Relaxed surfaces of HoMn6Sn6 (P6/mmm)

Miller indices refer to the conventional cell with roughly a = 5.7 Å, c = 9.2 Å. A slab's termination, or an adsorbate's site, needn't be the most stable one. Unless it was free, the lattice is the bulk crystal's, which may come from another functional.

A (0001) slab (4 Ho, 24 Mn and 24 Sn atoms), relaxed in r2SCAN with the first 26 atoms held:
52
Lattice="5.6493 0 0 0 9.7517 0 0 0 32.0243" pbc="T T F"
Ho 0 0.077 12.213
Sn 2.825 1.732 12.219
Sn 0 3.297 12.208
Ho 2.825 4.952 12.213
Sn 0 6.608 12.219
Sn 2.825 8.173 12.208
Mn 2.825 0.107 14.428
Mn 0 4.983 14.428
Mn 1.413 2.526 14.466
Mn 4.237 2.526 14.466
Mn 1.412 7.402 14.466
Mn 4.237 7.402 14.466
Sn 0 0.128 15.28
Sn 2.825 5.004 15.28
Sn 0 3.39 16.744
Sn 2.825 8.266 16.744
Sn 2.825 1.715 16.757
Sn 0 6.591 16.757
Sn 0 0.102 18.22
Sn 2.825 4.978 18.22
Mn 1.412 2.58 19.034
Mn 4.237 2.58 19.034
Mn 1.413 7.456 19.034
Mn 4.237 7.456 19.034
Mn 2.825 0.123 19.072
Mn 0 4.999 19.072
Sn 2.825 1.742 7.518
Sn 0 3.382 7.521
Sn 0 6.618 7.518
Sn 2.825 8.258 7.521
Sn 0 0.033 9.116
Sn 2.825 4.908 9.116
Mn 2.825 0.076 9.944
Mn 1.406 2.489 9.927
Mn 4.244 2.489 9.927
Mn 0 4.952 9.944
Mn 1.419 7.365 9.927
Mn 4.23 7.365 9.927
Ho 0 0.141 21.241
Ho 2.825 5.017 21.241
Sn 2.825 1.778 21.298
Sn 0 3.364 21.285
Sn 0 6.654 21.298
Sn 2.825 8.24 21.285
Mn 2.825 0.131 23.609
Mn 1.439 2.572 23.65
Mn 4.21 2.572 23.65
Mn 0 5.006 23.609
Mn 1.386 7.447 23.65
Mn 4.264 7.447 23.65
Sn 0 0.136 24.414
Sn 2.825 5.012 24.414

A (10-11) slab (4 Ho, 24 Mn and 24 Sn atoms), relaxed in r2SCAN:
52
Lattice="5.6493 0 0 -2.8246 10.2648 0 0 0 31.2295" pbc="T T F"
Sn 0 1.543 7.562
Sn 2.825 5.044 7.75
Mn 0 4.27 7.932
Sn 0 6.999 8.17
Mn -1.371 9.539 8.178
Mn 1.371 9.539 8.178
Ho 2.825 2.197 9.074
Sn 2.825 7.715 9.725
Mn 0 0.343 10.217
Mn -1.406 5.395 10.213
Mn 1.406 5.395 10.213
Sn 0 3.013 10.54
Sn 0 9.906 10.75
Sn 0 7.253 11.949
Sn 2.825 3.783 11.979
Mn 1.397 1.468 12.393
Mn 4.252 1.468 12.393
Mn 2.825 6.532 12.366
Sn 2.825 9.306 12.723
Ho 0 4.562 13.433
Sn 0 10.097 14.208
Mn 2.825 2.623 14.514
Mn -1.407 7.681 14.554
Mn 1.407 7.681 14.554
Sn 0 1.88 14.942
Sn 2.825 5.334 14.908
Sn 0 6.063 16.321
Sn 2.825 9.517 16.288
Mn 1.418 3.716 16.674
Mn 4.231 3.716 16.674
Mn 0 8.775 16.714
Sn 2.825 1.301 17.021
Ho 2.825 6.834 17.795
Sn 0 2.092 18.505
Mn -1.427 9.93 18.836
Mn 1.427 9.93 18.836
Mn 0 4.865 18.863
Sn 0 7.615 19.249
Sn 2.825 4.145 19.281
Sn 2.825 1.493 20.481
Sn 2.825 8.384 20.687
Mn 0 0.79 21.012
Mn -1.419 6.004 21.016
Mn 1.419 6.004 21.016
Sn 0 3.685 21.506
Ho 0 9.201 22.155
Mn 1.453 1.862 23.052
Mn 4.197 1.862 23.052
Sn 2.825 4.402 23.062
Mn 2.825 7.131 23.297
Sn 0 6.353 23.48
Sn 2.825 9.858 23.668

A (10-10) slab (6 Ho, 36 Mn and 36 Sn atoms), relaxed in r2SCAN with the first 26 atoms held:
78
Lattice="10.6464 0 0 -4.7516 9.6053 0 0 0 28.4032" pbc="T T F"
Sn 0.043 0.027 12.558
Sn 6.814 2.388 12.586
Sn 2.99 4.83 12.558
Sn -0.885 7.191 12.586
Mn 2.69 0.016 13.385
Mn -1.141 2.389 13.392
Mn 4.122 2.423 13.394
Mn 0.374 4.785 13.382
Mn 5.637 4.819 13.385
Mn 1.807 7.192 13.392
Mn 7.069 7.226 13.394
Mn 3.322 9.588 13.382
Sn 5.382 0.017 14.19
Sn 1.507 2.378 14.218
Sn -2.317 4.82 14.19
Sn 4.454 7.181 14.218
Ho 0.05 0.003 15.832
Mn 3.439 1.217 15.828
Sn 8.106 1.645 15.819
Sn 5.589 3.163 15.845
Mn -0.391 3.591 15.836
Ho 2.998 4.805 15.832
Mn 6.386 6.02 15.828
Sn 0.407 6.448 15.819
Sn -2.11 7.966 15.845
Mn 2.556 8.394 15.836
Sn 1.512 2.471 7.505
Sn 4.459 7.274 7.505
Sn -2.355 4.784 7.648
Sn 0.592 9.587 7.648
Mn 2.664 0.099 8.562
Mn 4.074 2.317 8.619
Mn -1.093 2.432 8.55
Mn 0.261 4.76 8.558
Mn 5.611 4.902 8.562
Mn 7.021 7.12 8.619
Mn 1.854 7.235 8.55
Mn 3.208 9.563 8.558
Sn 6.821 2.418 9.13
Sn 2.934 4.761 9.122
Sn -0.878 7.221 9.13
Sn 5.882 9.563 9.122
Mn 8.773 1.224 10.934
Ho 1.508 2.384 10.894
Mn 4.892 3.611 10.94
Mn 1.074 6.027 10.934
Ho 4.455 7.186 10.894
Mn -2.807 8.414 10.94
Sn 4.105 0.744 11.024
Sn -1.09 4.046 10.981
Sn 7.053 5.546 11.024
Sn 1.857 8.849 10.981
Sn 1.538 2.423 17.396
Sn 4.486 7.225 17.396
Sn -2.342 4.787 17.539
Sn 0.606 9.59 17.539
Mn 2.67 0.039 18.291
Mn -1.054 2.382 18.287
Mn 4.171 2.423 18.271
Mn 0.349 4.78 18.265
Mn 5.617 4.842 18.291
Mn -3.528 7.226 18.271
Mn 1.893 7.184 18.287
Mn 3.297 9.583 18.265
Sn 6.872 2.437 19.14
Sn -0.827 7.24 19.14
Sn 2.992 4.78 19.211
Sn -4.707 9.583 19.211
Ho 1.477 2.428 20.55
Ho 4.424 7.231 20.55
Mn 4.918 3.621 20.743
Mn -2.781 8.424 20.743
Sn 4.114 0.828 20.807
Mn 8.789 1.196 20.79
Sn -1.085 4.044 20.829
Sn 7.061 5.631 20.807
Mn 1.09 5.998 20.79
Sn 1.863 8.847 20.829

A (10-13) slab (4 Ho, 24 Mn and 24 Sn atoms), relaxed in r2SCAN:
52
Lattice="5.6493 0 0 -2.8246 17.1483 0 0 0 28.3397" pbc="T T F"
Sn 2.825 1.245 7.844
Mn 0 0.646 8.385
Sn 2.825 15.194 9.368
Mn 1.435 2.687 9.71
Mn 4.214 2.687 9.71
Sn 2.825 7.528 9.835
Sn 0 5.087 10.294
Ho 0 16.467 10.329
Sn 0 8.693 10.519
Mn 2.825 4.771 10.904
Mn -1.365 13.538 10.98
Mn 1.365 13.538 10.98
Sn 0 0.754 11.268
Sn 2.825 2.176 12.123
Sn 0 11.333 12.137
Mn 1.388 6.707 12.208
Mn 4.261 6.707 12.208
Mn 2.825 15.429 12.337
Sn 2.825 9.124 12.635
Ho 0 3.518 12.992
Sn 0 15.139 13.082
Sn 2.825 12.665 13.177
Mn 0 8.842 13.395
Mn 1.421 0.381 13.653
Mn 4.228 0.381 13.653
Sn 2.825 4.886 13.764
Sn 0 6.33 14.574
Mn -1.404 10.835 14.686
Mn 1.404 10.835 14.686
Mn 2.825 2.374 14.943
Sn 2.825 15.7 15.162
Ho 2.825 7.698 15.347
Sn 0 13.226 15.257
Sn 0 2.092 15.704
Mn 2.825 12.936 16.002
Mn 1.437 4.509 16.13
Mn 4.213 4.509 16.13
Sn 0 9.04 16.216
Sn 0 17.031 16.202
Sn 2.825 10.462 17.071
Mn 0 6.445 17.434
Mn -1.365 14.826 17.359
Mn 1.365 14.826 17.359
Sn 2.825 2.523 17.819
Sn 2.825 6.128 18.044
Ho 0 11.897 18.01
Sn 0 3.688 18.503
Mn -1.389 8.528 18.629
Mn 1.389 8.528 18.629
Sn 2.825 13.17 18.971
Mn 2.825 10.569 19.954
Sn 0 9.97 20.495
